Relaxed structures from a DFT study of In on Zn's site at the coherent twin boundary on (111) in ZnTe (F-43m)

They can include metastable forms and reference structures, such as a clean host or a free molecule. Learned potentials proposed many of the starting structures, and made any amorphous part.

A guest at one site (InTe120Zn119, charge +1), relaxed in r2SCAN:
240
Lattice="12.9704 -7.4884 0 0 14.9769 0 0 0 35.3345" pbc="T T T"
Te 6.485 -3.745 2.621
Te 10.795 -3.736 2.61
Te 4.332 -0.004 2.614
Te 8.648 0.001 2.621
Te 10.809 3.744 2.62
Te 2.162 3.755 2.614
Te 6.499 3.753 2.61
Te -0.001 7.489 2.621
Te 4.325 7.489 2.62
Te 8.647 7.49 2.62
Te 12.962 7.484 2.614
Te 2.162 11.217 2.61
Zn 12.963 -4.987 3.427
Zn 4.332 2.501 3.425
Zn 2.162 13.72 3.425
Zn 6.496 -1.254 3.498
Zn 10.81 -1.242 3.499
Zn 8.652 2.493 3.499
Zn 12.965 2.495 3.499
Zn 6.485 6.247 3.499
Zn 10.798 6.235 3.498
Zn 2.162 6.253 3.498
Zn 4.329 9.983 3.499
Zn 8.643 9.982 3.499
Te 12.851 -4.922 6.109
Te 4.443 2.566 6.109
Te 2.161 13.591 6.109
Te 8.631 -4.985 6.153
Te 6.491 -1.251 6.154
Te 10.795 -1.238 6.153
Te 8.662 2.504 6.153
Te 12.968 2.48 6.153
Te 2.162 6.248 6.154
Te 10.803 6.238 6.154
Te 6.499 6.251 6.153
Te 4.325 9.969 6.153
Zn 8.65 -2.497 7.064
Zn 12.961 -2.424 7.077
In 2.162 1.249 7.054
Zn 6.552 1.221 7.076
Zn 10.809 1.249 7.061
Zn 12.913 4.949 7.077
Zn 8.644 4.991 7.063
Zn 4.333 5.065 7.076
Zn 2.162 8.741 7.063
Zn 6.485 8.737 7.061
Zn 10.742 8.71 7.076
Zn 4.38 12.438 7.076
Te 4.333 -2.502 9.717
Te 8.647 -2.496 9.713
Te 12.969 -2.484 9.717
Te 6.495 1.243 9.717
Te 10.808 1.248 9.711
Te 4.324 5.005 9.717
Te 8.645 4.992 9.712
Te 12.96 4.986 9.717
Te 2.161 8.738 9.712
Te 6.485 8.737 9.711
Te 10.797 8.732 9.717
Te 2.161 1.248 9.856
Zn 12.908 -4.957 10.638
Zn 6.493 -1.253 10.621
Zn 10.799 -1.241 10.615
Zn 4.385 2.532 10.638
Zn 8.657 2.501 10.615
Zn 12.968 2.485 10.615
Zn 6.494 6.248 10.615
Zn 10.799 6.236 10.621
Zn 2.161 6.251 10.621
Zn 4.324 9.973 10.615
Zn 8.636 9.989 10.615
Zn 2.161 13.658 10.638
Te 8.645 -4.992 13.249
Te 10.808 -1.247 13.249
Te 8.648 2.496 13.249
Te 6.485 6.242 13.249
Te -0.001 9.984 13.249
Te 4.324 9.984 13.249
Te 12.964 -4.989 13.263
Te 6.488 -1.25 13.252
Te 4.329 2.5 13.263
Te 2.161 6.244 13.252
Te 10.806 6.239 13.252
Te 2.161 13.722 13.263
Zn 10.797 -3.738 14.146
Zn 4.33 -0.004 14.141
Zn 8.648 0.001 14.14
Zn 12.968 0.001 14.14
Zn 10.809 3.742 14.14
Zn 2.161 3.752 14.141
Zn 6.495 3.75 14.146
Zn 4.325 7.489 14.14
Zn 8.645 7.49 14.14
Zn 12.963 7.485 14.141
Zn 2.161 11.22 14.146
Zn 6.484 11.23 14.14
Te 6.485 -3.745 16.777
Te 10.807 -3.744 16.781
Te 0 -0.001 16.777
Te 4.324 -0.001 16.777
Te 8.647 0 16.777
Te 2.162 3.744 16.777
Te 6.487 3.745 16.781
Te 10.809 3.744 16.777
Te 0 7.488 16.777
Te 4.324 7.488 16.777
Te 8.647 7.488 16.777
Te 2.162 11.23 16.781
Zn 10.807 -6.241 17.663
Zn 4.324 -2.498 17.663
Zn 8.645 -2.496 17.665
Zn 2.162 1.248 17.663
Zn 6.486 1.248 17.663
Zn 10.808 1.248 17.663
Zn -0.001 4.993 17.663
Zn 4.324 4.993 17.663
Zn 8.649 4.993 17.665
Zn 2.162 8.734 17.665
Zn 6.485 8.736 17.663
Zn -0.001 12.479 17.663
Te 10.809 -6.241 20.303
Te 4.324 -2.497 20.303
Te 8.647 -2.496 20.304
Te 2.162 1.247 20.302
Te 6.485 1.247 20.303
Te 10.809 1.248 20.303
Te 0 4.992 20.303
Te 4.324 4.992 20.303
Te 8.648 4.992 20.304
Te 2.162 8.735 20.304
Te 6.485 8.736 20.303
Te 0 12.48 20.303
Zn 8.647 -4.993 21.185
Zn 2.162 -1.249 21.185
Zn 6.485 -1.249 21.186
Zn 10.809 -1.249 21.185
Zn 0 2.496 21.185
Zn 4.324 2.496 21.185
Zn 8.647 2.496 21.185
Zn 2.162 6.239 21.186
Zn 6.485 6.24 21.185
Zn 10.809 6.24 21.186
Zn 0 9.984 21.185
Zn 4.324 9.984 21.185
Te 8.647 -4.993 23.828
Te 2.162 -1.249 23.828
Te 6.485 -1.249 23.828
Te 10.809 -1.249 23.828
Te 0 2.495 23.828
Te 4.324 2.495 23.828
Te 8.647 2.495 23.828
Te 2.162 6.24 23.829
Te 6.486 6.24 23.828
Te 10.809 6.24 23.828
Te 0 9.984 23.828
Te 4.324 9.984 23.828
Zn 6.486 -3.745 24.712
Zn 10.809 -3.745 24.712
Zn 0.001 -0.001 24.712
Zn 4.324 -0.001 24.712
Zn 8.647 -0.001 24.712
Zn 2.162 3.743 24.712
Zn 6.485 3.743 24.712
Zn 10.809 3.743 24.712
Zn 0 7.488 24.712
Zn 4.324 7.488 24.712
Zn 8.647 7.488 24.712
Zn 2.162 11.232 24.712
Te 6.486 -3.745 27.369
Te 10.809 -3.745 27.369
Te 0.001 0 27.369
Te 4.324 0 27.369
Te 8.648 0 27.369
Te 2.162 3.743 27.369
Te 6.486 3.744 27.369
Te 10.809 3.744 27.369
Te 0.001 7.488 27.369
Te 4.324 7.488 27.369
Te 8.648 7.488 27.369
Te 2.162 11.232 27.369
Zn 8.648 -4.993 28.248
Zn 2.163 -1.248 28.248
Zn 6.486 -1.248 28.247
Zn 10.809 -1.248 28.248
Zn 0.001 2.496 28.248
Zn 4.324 2.496 28.248
Zn 8.648 2.496 28.248
Zn 2.163 6.24 28.247
Zn 6.486 6.24 28.248
Zn 10.81 6.24 28.247
Zn 0.001 9.984 28.248
Zn 4.324 9.984 28.248
Te 8.647 -4.992 30.898
Te 2.162 -1.248 30.898
Te 6.485 -1.248 30.896
Te 10.809 -1.248 30.898
Te 0.001 2.496 30.898
Te 4.324 2.496 30.898
Te 8.648 2.496 30.898
Te 2.162 6.239 30.896
Te 6.486 6.241 30.898
Te 10.81 6.241 30.896
Te 0.001 9.984 30.898
Te 4.324 9.984 30.898
Zn 10.809 -6.241 31.768
Zn 4.325 -2.497 31.768
Zn 8.647 -2.496 31.768
Zn 2.162 1.248 31.768
Zn 6.487 1.248 31.768
Zn 10.809 1.248 31.771
Zn 0.001 4.993 31.768
Zn 4.324 4.993 31.768
Zn 8.649 4.993 31.768
Zn 2.162 8.735 31.768
Zn 6.486 8.736 31.771
Zn 0 12.48 31.768
Te 10.807 -6.24 34.423
Te 4.324 -2.498 34.423
Te 8.644 -2.494 34.422
Te 2.162 1.248 34.424
Te 6.488 1.249 34.423
Te 10.809 1.248 34.426
Te -0.001 4.994 34.423
Te 4.326 4.994 34.423
Te 8.651 4.995 34.422
Te 2.162 8.732 34.422
Te 6.486 8.737 34.426
Te 0 12.479 34.423
Zn 6.486 -3.745 35.298
Zn 10.805 -3.742 35.286
Zn 4.326 -0.001 35.285
Zn 8.648 0 35.298
Zn 2.162 3.747 35.285
Zn 6.49 3.747 35.286
Zn 10.809 3.744 35.297
Zn 0 7.489 35.298
Zn 4.325 7.489 35.297
Zn 8.647 7.489 35.298
Zn 12.969 7.488 35.285
Zn 2.162 11.228 35.286

A guest at one site (InTe120Zn119, charge +1), relaxed in r2SCAN:
240
Lattice="12.9704 -7.4884 0 0 14.9769 0 0 0 35.3345" pbc="T T T"
Te 10.805 -3.742 2.617
Te -0.001 0 2.619
Te 4.323 -0.001 2.621
Te 8.647 0 2.619
Te 12.967 0.002 2.617
Te 2.16 3.745 2.621
Te 6.486 3.745 2.621
Te 10.811 3.746 2.618
Te 4.323 7.49 2.619
Te 8.65 7.49 2.618
Te 2.162 11.23 2.618
Te 6.485 11.23 2.618
Zn 8.647 -4.992 3.492
Zn 12.965 -4.991 3.483
Zn 6.487 -1.252 3.483
Zn 10.808 -1.248 3.493
Zn 4.323 2.497 3.481
Zn 8.652 2.497 3.483
Zn 2.158 6.245 3.483
Zn 6.488 6.245 3.483
Zn 10.808 6.241 3.493
Zn 0 9.985 3.492
Zn 4.323 9.985 3.493
Zn 2.16 13.724 3.483
Te 8.647 -4.992 6.148
Te 12.957 -4.986 6.141
Te 6.487 -1.261 6.141
Te 10.807 -1.247 6.15
Te 8.659 2.502 6.141
Te 2.15 6.249 6.141
Te 6.496 6.249 6.141
Te 10.809 6.242 6.15
Te 0 9.985 6.148
Te 4.323 9.984 6.15
Te 2.16 13.716 6.141
Te 4.323 2.497 6.154
Zn 8.652 -2.5 7.033
Zn 12.967 -2.494 7.029
Zn 2.147 1.24 6.963
Zn 6.499 1.24 6.963
Zn 10.815 1.246 7.033
Zn 4.323 5.01 6.962
Zn 8.65 4.995 7.029
Zn 12.965 4.988 7.033
Zn 2.16 8.744 7.033
Zn 6.486 8.744 7.033
Zn 10.802 8.735 7.033
Zn 4.323 12.477 7.029
Te 8.658 -2.505 9.698
Te 12.963 -2.492 9.696
Te 2.041 1.179 9.657
Te 6.605 1.179 9.657
Te 10.823 1.243 9.698
Te 8.654 4.997 9.696
Te 12.958 4.983 9.698
Te 4.323 5.132 9.657
Te 10.794 8.732 9.698
Te 2.159 8.752 9.698
Te 6.488 8.752 9.698
Te 4.323 12.473 9.696
Zn 8.647 -4.992 10.606
Zn 12.904 -4.961 10.62
Zn 6.491 -1.321 10.62
Zn 10.803 -1.245 10.605
In 4.323 2.497 10.596
Zn 8.713 2.527 10.62
Zn 10.813 6.244 10.606
Zn 2.101 6.283 10.62
Zn 6.545 6.283 10.62
Zn 0 9.985 10.606
Zn 4.323 9.979 10.605
Zn 2.155 13.655 10.62
Te 8.647 -4.992 13.245
Te 10.81 -1.249 13.244
Te 10.807 6.24 13.244
Te 0 9.985 13.245
Te 4.324 9.986 13.244
Te 12.96 -4.995 13.25
Te 6.494 -1.256 13.251
Te 8.658 2.493 13.25
Te 2.159 6.251 13.25
Te 6.488 6.251 13.25
Te 2.154 13.721 13.25
Te 4.324 2.496 13.391
Zn 10.798 -3.739 14.144
Zn 8.656 -0.005 14.145
Zn 12.961 0.007 14.144
Zn 10.82 3.75 14.144
Zn 4.324 7.499 14.144
Zn 8.657 7.495 14.144
Zn 12.962 7.483 14.144
Zn 2.161 11.221 14.144
Zn 6.486 11.22 14.144
Zn 4.324 -0.072 14.17
Zn 2.1 3.78 14.17
Zn 6.548 3.78 14.17
Te 6.486 -3.746 16.78
Te 10.808 -3.744 16.78
Te 4.324 -0.007 16.796
Te 8.649 -0.001 16.779
Te 2.156 3.747 16.796
Te 6.491 3.747 16.796
Te 10.811 3.744 16.78
Te -0.001 7.489 16.78
Te 4.324 7.491 16.779
Te 8.648 7.489 16.78
Te 12.969 7.487 16.779
Te 2.162 11.231 16.78
Zn 10.808 -6.239 17.67
Zn 8.646 -2.498 17.67
Zn 12.96 -2.49 17.677
Zn 2.155 1.244 17.673
Zn 6.492 1.244 17.673
Zn 10.81 1.249 17.67
Zn 4.324 5 17.673
Zn 8.658 4.998 17.678
Zn 2.16 8.736 17.67
Zn 6.487 8.736 17.67
Zn 0.001 12.479 17.67
Zn 4.324 12.468 17.677
Te 10.809 -6.241 20.307
Te 8.647 -2.497 20.307
Te 12.969 -2.496 20.312
Te 2.162 1.247 20.309
Te 6.486 1.247 20.309
Te 10.809 1.248 20.307
Te 4.324 4.992 20.309
Te 8.649 4.993 20.312
Te 2.162 8.736 20.307
Te 6.486 8.736 20.307
Te 0.001 12.48 20.307
Te 4.324 12.478 20.312
Zn 8.647 -4.993 21.192
Zn 6.486 -1.25 21.194
Zn 10.807 -1.247 21.195
Zn -0.001 2.496 21.194
Zn 4.324 2.496 21.193
Zn 8.649 2.496 21.194
Zn 2.161 6.241 21.194
Zn 6.486 6.241 21.194
Zn 10.811 6.241 21.195
Zn 0 9.984 21.192
Zn 4.324 9.981 21.195
Zn 2.161 13.727 21.194
Te 8.647 -4.993 23.832
Te 2.162 -1.249 23.833
Te 6.485 -1.249 23.833
Te 10.808 -1.248 23.834
Te 0 2.495 23.833
Te 4.324 2.495 23.832
Te 8.647 2.495 23.833
Te 2.162 6.24 23.833
Te 6.485 6.24 23.833
Te 10.81 6.24 23.834
Te 0 9.984 23.832
Te 4.324 9.983 23.834
Zn 6.485 -3.745 24.72
Zn 10.808 -3.745 24.72
Zn 0 -0.001 24.721
Zn 4.324 -0.001 24.72
Zn 8.647 -0.001 24.721
Zn 2.162 3.743 24.72
Zn 6.485 3.743 24.72
Zn 10.809 3.743 24.72
Zn 0 7.488 24.72
Zn 4.324 7.487 24.721
Zn 8.647 7.488 24.72
Zn 2.162 11.232 24.72
Te 6.485 -3.745 27.373
Te 10.809 -3.745 27.373
Te 0 -0.001 27.374
Te 4.324 0 27.373
Te 8.647 -0.001 27.374
Te 2.162 3.744 27.373
Te 6.485 3.744 27.373
Te 10.809 3.744 27.373
Te 0 7.488 27.373
Te 4.324 7.488 27.374
Te 8.647 7.488 27.373
Te 2.162 11.232 27.373
Zn 8.647 -4.993 28.256
Zn 2.162 -1.249 28.256
Zn 6.485 -1.249 28.256
Zn 10.809 -1.249 28.256
Zn 0 2.496 28.256
Zn 4.324 2.496 28.256
Zn 8.647 2.496 28.256
Zn 2.162 6.24 28.256
Zn 6.485 6.24 28.256
Zn 10.809 6.24 28.256
Zn 0 9.984 28.256
Zn 4.324 9.984 28.256
Te 8.647 -4.993 30.901
Te 2.162 -1.248 30.901
Te 6.485 -1.248 30.901
Te 10.809 -1.249 30.901
Te 0 2.496 30.901
Te 4.323 2.496 30.902
Te 8.647 2.496 30.901
Te 2.162 6.24 30.901
Te 6.485 6.24 30.901
Te 10.808 6.24 30.901
Te 0 9.984 30.901
Te 4.323 9.985 30.901
Zn 10.809 -6.241 31.775
Zn 4.323 -2.496 31.777
Zn 8.647 -2.496 31.775
Zn 2.162 1.248 31.776
Zn 6.485 1.248 31.776
Zn 10.808 1.248 31.775
Zn 0 4.992 31.776
Zn 4.323 4.992 31.776
Zn 8.647 4.992 31.777
Zn 2.162 8.736 31.775
Zn 6.485 8.736 31.775
Zn 0 12.48 31.775
Te 10.809 -6.24 34.426
Te 4.323 -2.496 34.428
Te 8.646 -2.496 34.426
Te 2.161 1.248 34.428
Te 6.485 1.248 34.428
Te 10.808 1.248 34.426
Te 0 4.992 34.428
Te 4.323 4.992 34.428
Te 8.646 4.992 34.428
Te 2.161 8.736 34.426
Te 6.485 8.736 34.426
Te 0 12.481 34.426
Zn 6.485 -3.745 35.298
Zn 10.808 -3.744 35.298
Zn -0.001 0 35.299
Zn 4.323 0.001 35.299
Zn 8.647 0 35.299
Zn 2.162 3.744 35.299
Zn 6.485 3.744 35.299
Zn 10.809 3.745 35.298
Zn -0.001 7.489 35.298
Zn 4.323 7.489 35.299
Zn 8.648 7.489 35.298
Zn 2.162 11.232 35.298

A guest at one site (InTe120Zn119, charge +1), relaxed in r2SCAN:
240
Lattice="12.9704 -7.4884 0 0 14.9769 0 0 0 35.3345" pbc="T T T"
Te 10.794 -3.738 2.623
Te 4.323 -0.138 2.579
Te 8.655 -0.004 2.623
Te 12.958 0.01 2.623
Te 2.042 3.813 2.578
Te 6.605 3.814 2.578
Te 10.824 3.75 2.623
Te 4.323 7.498 2.623
Te 8.659 7.498 2.623
Te 12.962 7.484 2.622
Te 2.159 11.217 2.623
Te 6.487 11.217 2.623
Zn 8.647 -4.992 3.526
Zn 12.904 -5.022 3.541
Zn 6.544 -1.29 3.54
Zn 10.814 -1.251 3.528
In 4.324 2.497 3.518
Zn 8.713 2.466 3.541
Zn 10.804 6.237 3.528
Zn 2.155 6.312 3.541
Zn 6.492 6.314 3.541
Zn 0 9.984 3.526
Zn 4.324 9.991 3.528
Zn 2.101 13.686 3.541
Te 8.647 -4.992 6.166
Te 12.96 -4.989 6.172
Te 6.487 -1.259 6.172
Te 10.807 -1.247 6.167
Te 8.657 2.5 6.172
Te 2.153 6.247 6.172
Te 6.494 6.247 6.172
Te 10.81 6.241 6.167
Te 0 9.984 6.166
Te 4.323 9.983 6.167
Te 2.16 13.718 6.172
Te 4.324 2.496 6.311
Zn 8.656 -2.503 7.072
Zn 12.961 -2.491 7.074
Zn 2.1 1.212 7.097
Zn 6.548 1.212 7.097
Zn 10.819 1.244 7.072
Zn 8.656 4.997 7.074
Zn 12.961 4.985 7.072
Zn 4.324 5.064 7.097
Zn 2.16 8.748 7.072
Zn 6.487 8.748 7.072
Zn 10.798 8.732 7.072
Zn 4.324 12.47 7.074
Te 4.323 -2.497 9.718
Te 8.649 -2.498 9.716
Te 2.155 1.244 9.732
Te 6.492 1.244 9.732
Te 10.811 1.247 9.716
Te 0 4.992 9.718
Te 4.323 5 9.732
Te 8.647 4.992 9.718
Te 12.968 4.991 9.716
Te 2.161 8.738 9.716
Te 6.485 8.738 9.716
Te 10.806 8.735 9.716
Zn 8.647 -4.993 10.611
Zn 12.96 -4.99 10.616
Zn 6.487 -1.258 10.616
Zn 10.808 -1.248 10.611
Zn 4.323 2.496 10.612
Zn 8.656 2.499 10.616
Zn 2.154 6.247 10.616
Zn 6.492 6.247 10.616
Zn 10.809 6.24 10.612
Zn 0 9.984 10.611
Zn 4.323 9.983 10.611
Zn 2.159 13.719 10.616
Te 8.647 -4.993 13.247
Te 12.969 -4.992 13.25
Te 6.486 -1.25 13.25
Te 10.809 -1.249 13.247
Te 4.324 2.496 13.246
Te 8.649 2.496 13.25
Te 2.161 6.241 13.25
Te 6.486 6.241 13.25
Te 10.809 6.24 13.247
Te 0 9.984 13.247
Te 4.324 9.984 13.247
Te 2.161 13.727 13.25
Zn 10.807 -3.744 14.134
Zn 4.324 -0.002 14.132
Zn 8.648 -0.001 14.133
Zn 12.969 0.001 14.134
Zn 2.161 3.745 14.132
Zn 6.487 3.745 14.132
Zn 10.811 3.745 14.134
Zn 4.324 7.489 14.133
Zn 8.649 7.489 14.134
Zn 2.162 11.23 14.134
Zn 6.485 11.23 14.134
Zn -0.001 14.976 14.133
Te 6.485 -3.745 16.773
Te 10.808 -3.744 16.773
Te 0 0 16.773
Te 4.324 0 16.772
Te 8.647 0 16.773
Te 2.162 3.744 16.772
Te 6.485 3.744 16.772
Te 10.809 3.744 16.773
Te 0 7.488 16.773
Te 4.324 7.488 16.773
Te 8.647 7.488 16.773
Te 2.162 11.232 16.773
Zn 10.809 -6.241 17.655
Zn 4.324 -2.497 17.654
Zn 8.647 -2.496 17.655
Zn 2.162 1.248 17.655
Zn 6.485 1.248 17.655
Zn 10.809 1.248 17.655
Zn 0 4.992 17.654
Zn 4.324 4.992 17.655
Zn 8.647 4.992 17.654
Zn 2.162 8.736 17.655
Zn 6.485 8.736 17.655
Zn 0 12.48 17.655
Te 10.809 -6.24 20.299
Te 4.324 -2.496 20.298
Te 8.647 -2.496 20.299
Te 2.162 1.248 20.298
Te 6.486 1.248 20.298
Te 10.809 1.248 20.299
Te 0 4.992 20.298
Te 4.324 4.992 20.298
Te 8.647 4.992 20.298
Te 2.162 8.736 20.299
Te 6.486 8.736 20.299
Te 0 12.481 20.299
Zn 8.647 -4.992 21.177
Zn 2.162 -1.248 21.176
Zn 6.485 -1.248 21.176
Zn 10.809 -1.248 21.177
Zn 0 2.496 21.176
Zn 4.324 2.496 21.177
Zn 8.647 2.496 21.176
Zn 2.162 6.24 21.176
Zn 6.486 6.24 21.176
Zn 10.809 6.24 21.177
Zn 0 9.984 21.177
Zn 4.324 9.985 21.177
Te 8.647 -4.992 23.823
Te 2.162 -1.248 23.823
Te 6.485 -1.248 23.823
Te 10.809 -1.248 23.823
Te 0 2.497 23.823
Te 4.324 2.496 23.823
Te 8.647 2.497 23.823
Te 2.162 6.24 23.823
Te 6.486 6.24 23.823
Te 10.809 6.24 23.823
Te 0 9.985 23.823
Te 4.324 9.985 23.823
Zn 6.486 -3.744 24.704
Zn 10.809 -3.744 24.704
Zn 0 0 24.703
Zn 4.324 0 24.704
Zn 8.647 0 24.703
Zn 2.162 3.744 24.704
Zn 6.485 3.744 24.704
Zn 10.809 3.744 24.704
Zn 0 7.489 24.704
Zn 4.324 7.488 24.703
Zn 8.647 7.489 24.704
Zn 2.162 11.233 24.704
Te 6.486 -3.744 27.365
Te 10.809 -3.744 27.365
Te 0.001 0.001 27.363
Te 4.324 0 27.365
Te 8.647 0.001 27.363
Te 2.162 3.745 27.365
Te 6.486 3.745 27.365
Te 10.81 3.745 27.365
Te 0 7.489 27.365
Te 4.324 7.488 27.363
Te 8.648 7.489 27.365
Te 2.162 11.232 27.365
Zn 8.647 -4.992 28.243
Zn 2.162 -1.248 28.24
Zn 6.486 -1.248 28.24
Zn 10.808 -1.247 28.239
Zn 0 2.496 28.24
Zn 4.324 2.497 28.24
Zn 8.648 2.496 28.24
Zn 2.162 6.241 28.24
Zn 6.486 6.241 28.24
Zn 10.81 6.241 28.239
Zn 0.001 9.985 28.243
Zn 4.324 9.984 28.24
Te 8.647 -4.992 30.895
Te 12.969 -4.991 30.893
Te 6.486 -1.25 30.893
Te 10.805 -1.246 30.892
Te 4.324 2.497 30.894
Te 8.649 2.497 30.893
Te 2.161 6.242 30.893
Te 6.487 6.242 30.893
Te 10.813 6.243 30.892
Te 0 9.985 30.895
Te 4.324 9.981 30.892
Te 2.162 13.727 30.893
Zn 10.808 -6.24 31.767
Zn 8.648 -2.497 31.767
Zn 12.966 -2.493 31.755
Zn 2.16 1.247 31.755
Zn 6.488 1.247 31.755
Zn 10.81 1.249 31.767
Zn 4.324 4.995 31.755
Zn 8.651 4.995 31.755
Zn 2.161 8.738 31.767
Zn 6.486 8.738 31.767
Zn 0 12.48 31.767
Zn 4.324 12.476 31.755
Te 10.808 -6.239 34.424
Te 8.647 -2.497 34.424
Te 12.957 -2.488 34.414
Te 2.154 1.243 34.418
Te 6.494 1.244 34.418
Te 10.81 1.249 34.424
Te 4.324 5.003 34.418
Te 8.661 5.001 34.414
Te 2.161 8.737 34.424
Te 6.486 8.738 34.424
Te 0 12.48 34.424
Te 4.324 12.465 34.414
Zn 4.324 -0.009 35.231
Zn 2.154 3.749 35.23
Zn 6.493 3.749 35.23
Zn 6.49 -3.745 35.303
Zn 10.805 -3.747 35.303
Zn 8.658 -0.006 35.301
Zn 10.813 3.741 35.303
Zn 0.001 7.494 35.303
Zn 4.324 7.501 35.301
Zn 8.646 7.494 35.303
Zn 12.96 7.483 35.3
Zn 2.157 11.231 35.303
